Relaxed crystal structures

AgCdGaTe3 (Cm), relaxed in HSE06:
{"group": "Cm", "cell": {"a": 14.937, "b": 4.463, "c": 6.48, "beta": 115.7}, "sites": [["Ag", "2a", 0, 0, 0], ["Cd", "2a", 0.3276, 0, 0.3233], ["Ga", "2a", 0.6596, 0, 0.6393], ["Te", "2a", 0.1603, 0, 0.8816], ["Te", "2a", 0.5012, 0, 0.2555], ["Te", "2a", 0.8241, 0, 0.5873]]}

AgCdGaSe3 (Cm), relaxed in HSE06:
{"group": "Cm", "cell": {"a": 13.977, "b": 4.128, "c": 6.126, "beta": 115.97}, "sites": [["Ag", "2a", 0, 0, 0], ["Cd", "2a", 0.3253, 0, 0.3238], ["Ga", "2a", 0.6578, 0, 0.6747], ["Se", "2a", 0.1615, 0, 0.4447], ["Se", "2a", 0.5011, 0, 0.7315], ["Se", "2a", 0.8185, 0, 0.0483]]}

CuCdGaTe3 (Cm), relaxed in HSE06:
{"group": "Cm", "cell": {"a": 14.583, "b": 4.382, "c": 6.256, "beta": 115.51}, "sites": [["Cu", "2a", 0, 0, 0], ["Cd", "2a", 0.3317, 0, 0.3473], ["Ga", "2a", 0.6595, 0, 0.6869], ["Te", "2a", 0.1521, 0, 0.4253], ["Te", "2a", 0.504, 0, 0.7865], ["Te", "2a", 0.8337, 0, 0.065]]}

CuCdGaSe3 (Cm), relaxed in HSE06:
{"group": "Cm", "cell": {"a": 13.588, "b": 4.069, "c": 5.855, "beta": 115.68}, "sites": [["Cu", "2a", 0, 0, 0], ["Cd", "2a", 0.3305, 0, 0.3461], ["Ga", "2a", 0.6584, 0, 0.6875], ["Se", "2a", 0.1516, 0, 0.4326], ["Se", "2a", 0.5051, 0, 0.783], ["Se", "2a", 0.8306, 0, 0.0581]]}

CuZnGaTe3 (Cm), relaxed in HSE06:
{"group": "Cm", "cell": {"a": 14.253, "b": 4.303, "c": 6.092, "beta": 115.34}, "sites": [["Cu", "2a", 0, 0, 0], ["Zn", "2a", 0.3355, 0, 0.3443], ["Ga", "2a", 0.6637, 0, 0.6855], ["Te", "2a", 0.1629, 0, 0.4201], ["Te", "2a", 0.4992, 0, 0.767], ["Te", "2a", 0.836, 0, 0.0888]]}
